Relaxed point defects in YHf3N4 (P63/mmc)

Each is one defect in a periodic cell, named by the atoms that it adds and removes. Nearby atoms may have rearranged, and its site needn't be the most stable one. Unless it was free, the lattice is the bulk crystal's, which may come from another functional.

Ru in place of one Y atom (Hf42N56RuY13), relaxed in r2SCAN:
112
Lattice="6.4849 5.6161 0 1.6212 -8.4242 0 -14.5911 -8.4242 -21.4892" pbc="T T T"
Hf -11.329 -14.038 -21.479
Hf -12.969 -11.223 -21.486
Hf -9.725 -11.234 -21.48
Hf -11.344 -8.417 -21.485
Hf -8.108 -8.406 -21.466
Hf -9.718 -5.623 -21.482
Hf -8.094 -2.809 -21.466
N -11.346 -12.163 -20.188
N -8.092 -12.137 -20.185
N -12.965 -9.356 -20.18
N -9.71 -9.37 -20.177
N -6.499 -9.365 -20.171
N -11.338 -6.556 -20.184
N -8.091 -6.551 -20.172
Hf -9.694 -13.092 -18.894
Hf -11.357 -10.298 -18.872
Hf -4.866 -10.269 -18.867
Hf -9.746 -7.479 -18.876
Hf -6.457 -7.505 -18.868
Hf -8.104 -4.704 -18.876
Hf -8.083 -10.281 -18.788
N -9.756 -11.25 -17.683
N -6.459 -11.234 -17.674
N -11.368 -8.417 -17.668
N -8.096 -8.406 -17.67
N -4.799 -8.388 -17.745
N -9.726 -5.627 -17.667
N -6.487 -5.634 -17.661
Y -8.126 -12.164 -16.117
Ru -7.027 -9.671 -16.114
Y -9.743 -9.383 -16.117
Y -3.318 -9.345 -16.117
Y -8.097 -6.603 -16.118
Y -4.893 -6.636 -16.118
Y -6.521 -3.718 -16.117
N -6.46 -11.234 -14.562
N -8.099 -8.407 -14.563
N -9.726 -5.629 -14.569
N -6.485 -5.634 -14.573
N -3.272 -5.633 -14.552
N -4.885 -2.799 -14.566
N -4.798 -8.388 -14.489
Hf -8.081 -10.283 -13.447
Hf -4.865 -10.269 -13.366
Hf -6.458 -7.504 -13.368
Hf -8.105 -4.703 -13.358
Hf -4.872 -4.682 -13.361
Hf -3.26 -1.862 -13.357
Hf -3.209 -7.475 -13.342
N -6.499 -9.364 -12.062
N -3.232 -9.362 -12.05
N -3.225 -3.755 -12.057
N -6.48 -3.739 -12.055
N -1.605 -0.934 -12.061
N -4.86 -6.547 -12.044
N -1.607 -6.519 -12.048
Hf -4.843 -8.423 -10.755
Hf -1.611 -8.433 -10.753
Hf -3.239 -5.616 -10.754
Hf 0.012 -5.617 -10.767
Hf -1.623 -2.79 -10.77
Hf -6.485 -5.604 -10.75
Hf -4.859 -2.802 -10.748
N -4.864 -10.291 -9.451
N -4.855 -4.679 -9.456
N -1.612 -4.671 -9.463
N 0.009 -1.874 -9.457
N -3.232 -7.477 -9.448
N 0.003 -7.482 -9.45
N -3.234 -1.873 -9.447
Hf -3.236 -9.354 -8.134
Hf -1.613 -6.55 -8.127
Hf -4.861 -6.545 -8.126
Hf 1.63 -6.547 -8.13
Hf -3.238 -3.74 -8.129
Hf 0.006 -3.743 -8.123
Hf -1.617 -0.931 -8.128
N -1.616 -8.42 -6.943
N -3.238 -5.612 -6.947
N 0.004 -5.61 -6.947
N 3.249 -5.61 -6.943
N -1.616 -2.802 -6.948
N 1.626 -2.804 -6.948
N 0.002 0.004 -6.943
Y 0.005 -7.481 -5.374
Y -1.616 -4.673 -5.37
Y 1.626 -4.675 -5.371
Y -3.239 -1.868 -5.372
Y 0.007 -1.868 -5.369
Y 3.248 -1.866 -5.375
Y 1.625 0.941 -5.372
N 0.005 -5.611 -3.796
N 3.247 -5.612 -3.8
N -1.617 -2.802 -3.8
N 1.624 -2.803 -3.801
N 4.87 -2.804 -3.797
N 0.004 0.005 -3.797
N 3.248 0.006 -3.801
Hf 1.627 -6.547 -2.621
Hf 0.005 -3.738 -2.614
Hf 3.246 -3.739 -2.616
Hf -1.613 -0.934 -2.616
Hf 1.632 -0.931 -2.616
Hf 4.869 -0.93 -2.617
Hf 3.25 1.88 -2.609
N 1.632 -4.683 -1.287
N 4.877 -4.668 -1.297
N 0.004 -1.862 -1.295
N 3.252 -1.868 -1.289
N 6.495 -1.863 -1.281
N 1.622 0.94 -1.293
N 4.87 0.935 -1.298

Ru in place of one Hf atom (Hf41N56RuY14), relaxed in r2SCAN:
112
Lattice="6.4849 5.6161 0 1.6212 -8.4242 0 -14.5911 -8.4242 -21.4892" pbc="T T T"
N -11.35 -12.169 -20.197
N -8.119 -12.178 -20.211
N -12.957 -9.366 -20.213
N -9.734 -9.361 -20.205
N -6.488 -9.346 -20.212
N -8.099 -6.561 -20.207
N -11.346 -6.545 -20.205
Hf -8.093 -10.304 -18.91
Hf -4.874 -10.305 -18.91
Hf -9.728 -7.489 -18.884
Hf -8.105 -4.666 -18.909
Hf -9.762 -13.132 -18.849
Hf -11.307 -10.315 -18.85
Hf -6.487 -7.446 -18.848
N -9.706 -11.236 -17.694
N -6.482 -11.233 -17.71
N -11.357 -8.427 -17.703
N -8.097 -8.433 -17.704
N -4.873 -8.439 -17.694
N -9.719 -5.607 -17.704
N -6.489 -5.6 -17.692
Y -8.106 -12.167 -16.137
Y -9.723 -9.355 -16.122
Y -6.481 -9.363 -16.136
Y -3.235 -9.364 -16.122
Y -8.108 -6.556 -16.122
Y -4.861 -6.553 -16.125
Y -6.482 -3.746 -16.136
N -6.482 -11.233 -14.554
N -8.102 -8.426 -14.557
N -4.86 -8.426 -14.552
N -9.724 -5.615 -14.555
N -6.484 -5.616 -14.552
N -3.24 -5.616 -14.553
N -4.864 -2.811 -14.556
Hf -8.102 -10.295 -13.369
Hf -4.863 -10.296 -13.367
Hf -6.486 -7.491 -13.366
Hf -3.237 -7.489 -13.365
Hf -8.106 -4.677 -13.367
Hf -4.861 -4.677 -13.366
Hf -3.241 -1.873 -13.365
N -6.482 -9.36 -12.041
N -3.242 -9.359 -12.045
N -4.865 -6.551 -12.046
N -1.62 -6.552 -12.042
N -6.485 -3.747 -12.042
N -3.243 -3.744 -12.043
N -1.619 -0.934 -12.043
Hf -4.861 -8.422 -10.744
Hf -1.619 -8.428 -10.744
Hf -6.482 -5.617 -10.743
Hf -3.242 -5.616 -10.745
Hf -0.003 -5.615 -10.747
Hf -4.866 -2.804 -10.745
Hf -1.624 -2.811 -10.745
N -4.866 -10.298 -9.446
N -3.242 -7.488 -9.446
N 0 -7.485 -9.448
N -4.865 -4.681 -9.447
N -1.62 -4.681 -9.443
N -3.243 -1.873 -9.444
N -0.003 -1.872 -9.448
Hf -3.243 -9.359 -8.124
Hf -1.624 -6.555 -8.123
Hf 1.621 -6.555 -8.122
Hf -3.248 -3.743 -8.125
Hf 0.001 -3.741 -8.123
Hf -1.622 -0.936 -8.123
Hf 1.617 -0.937 -8.12
N -1.621 -8.421 -6.933
N -3.244 -5.616 -6.937
N -0.001 -5.616 -6.937
N 3.239 -5.617 -6.934
N -1.625 -2.807 -6.937
N 1.617 -2.807 -6.932
N -0.003 0.001 -6.935
Y -0.003 -7.486 -5.353
Y -1.624 -4.679 -5.365
Y 1.623 -4.676 -5.367
Y -3.25 -1.869 -5.367
Y -0.004 -1.87 -5.353
Y 3.238 -1.877 -5.367
Y 1.621 0.935 -5.353
N 0.004 -5.633 -3.797
N 3.234 -5.625 -3.785
N -1.612 -2.793 -3.795
N 1.612 -2.8 -3.785
N 4.872 -2.805 -3.786
N -0.003 0 -3.779
N 3.221 0.004 -3.795
Hf 1.62 -6.566 -2.58
Hf 0.002 -3.787 -2.641
Hf 3.243 -3.744 -2.605
Hf -1.611 -0.927 -2.58
Hf 1.608 -0.928 -2.58
Hf 4.822 -0.917 -2.64
Hf 3.277 1.9 -2.641
N 1.614 -4.671 -1.282
N 4.861 -4.688 -1.284
N 0.003 -1.886 -1.278
N 3.249 -1.871 -1.284
N 6.472 -1.866 -1.276
N 1.634 0.946 -1.278
N 4.865 0.937 -1.292
Hf 3.243 -5.629 0.001
Hf 1.61 -2.8 0.002
Hf 4.874 -2.803 0
Ru 0 0 0
Hf 3.232 -0.005 0
Hf 6.496 -0.008 -0.002
Hf 4.863 2.821 -0.001

Ru in place of one N atom (Hf42N55RuY14), relaxed in r2SCAN:
112
Lattice="6.4849 5.6161 0 1.6212 -8.4242 0 -14.5911 -8.4242 -21.4892" pbc="T T T"
N -8.134 -12.217 -20.187
N -11.315 -12.117 -20.195
N -12.943 -9.419 -20.197
N -9.79 -9.354 -20.193
Ru -6.486 -9.363 -20.24
N -11.293 -6.556 -20.188
N -8.129 -6.5 -20.19
Hf -9.74 -13.122 -18.867
Hf -11.348 -10.297 -18.868
Hf -9.708 -7.492 -18.862
Hf -8.119 -4.659 -18.862
Hf -8.174 -10.334 -18.756
Hf -6.486 -7.412 -18.758
Hf -6.418 -1.905 -18.756
N -9.723 -5.615 -17.657
N -9.758 -11.261 -17.629
N -6.483 -11.271 -17.606
N -11.308 -8.438 -17.629
N -8.137 -8.401 -17.603
N -4.828 -8.407 -17.603
N -6.492 -5.574 -17.631
Y -8.106 -12.174 -16.074
Y -9.726 -9.362 -16.072
Y -6.485 -9.359 -16.091
Y -3.231 -9.357 -16.074
Y -4.865 -6.553 -16.07
Y -8.114 -6.548 -16.075
Y -6.481 -3.743 -16.073
N -6.485 -11.237 -14.516
N -8.107 -8.421 -14.516
N -4.858 -8.422 -14.516
N -9.726 -5.616 -14.524
N -6.485 -5.612 -14.521
N -3.244 -5.62 -14.52
N -4.859 -2.807 -14.519
Hf -4.864 -10.294 -13.347
Hf -6.486 -7.489 -13.343
Hf -3.239 -7.488 -13.335
Hf -8.108 -4.682 -13.335
Hf -4.863 -4.679 -13.337
Hf -1.618 -4.679 -13.344
Hf -3.244 -1.87 -13.333
N -6.486 -9.362 -12.025
N -3.244 -9.362 -12.022
N -4.869 -6.551 -12.02
N -1.626 -6.549 -12.019
N -6.482 -3.741 -12.019
N -3.24 -3.747 -12.021
N -1.614 -0.934 -12.021
Hf -4.862 -8.425 -10.74
Hf -1.62 -8.426 -10.735
Hf -6.488 -5.616 -10.732
Hf -3.242 -5.616 -10.738
Hf 0.001 -5.616 -10.739
Hf -4.861 -2.806 -10.734
Hf -1.624 -2.806 -10.739
N -4.865 -10.295 -9.451
N -3.244 -7.488 -9.451
N -0.001 -7.488 -9.45
N -4.863 -4.682 -9.453
N -1.622 -4.681 -9.451
N 0.002 -1.873 -9.452
N -3.243 -1.871 -9.449
Hf -3.244 -9.362 -8.132
Hf -4.867 -6.552 -8.129
Hf -1.62 -6.553 -8.13
Hf 1.621 -6.553 -8.135
Hf -3.245 -3.743 -8.132
Hf -0.003 -3.745 -8.132
Hf -1.623 -0.937 -8.133
N -1.624 -8.423 -6.954
N -3.245 -5.618 -6.955
N -1.622 -2.809 -6.954
N 1.621 -2.808 -6.954
N -0.004 -5.617 -6.949
N 3.242 -5.614 -6.949
N 0 0 -6.95
Y 0.006 -7.491 -5.399
Y -1.623 -4.679 -5.401
Y 1.614 -4.685 -5.401
Y -3.245 -1.872 -5.401
Y -0.002 -1.874 -5.401
Y 3.24 -1.871 -5.399
Y 1.618 0.943 -5.398
N -1.623 -2.808 -3.859
N 1.626 -2.81 -3.851
N 4.863 -2.802 -3.852
N 3.239 -0.003 -3.851
N -0.004 -5.624 -3.842
N 3.236 -5.611 -3.843
N 0.004 -0.001 -3.84
Hf 0.007 -3.737 -2.664
Hf 3.232 -3.744 -2.664
Hf -1.631 -0.933 -2.662
Hf 1.627 -0.927 -2.662
Hf 4.868 -0.947 -2.661
Hf 3.245 1.861 -2.664
Hf 1.623 -6.552 -2.61
N 1.624 -4.644 -1.373
N 4.903 -4.642 -1.353
N 0.014 -1.927 -1.354
N 6.453 -1.886 -1.376
N 1.652 0.916 -1.376
N 4.811 0.951 -1.353
N 3.242 -1.872 -1.308
Hf 3.361 -5.545 -0.095
Hf 0.002 -0.142 -0.097
Hf 6.365 0.064 -0.098
Hf 1.637 -2.859 -0.003
Hf 4.905 -2.772 0.002
Hf 3.197 0.019 -0.004
Hf 4.865 2.809 -0.011
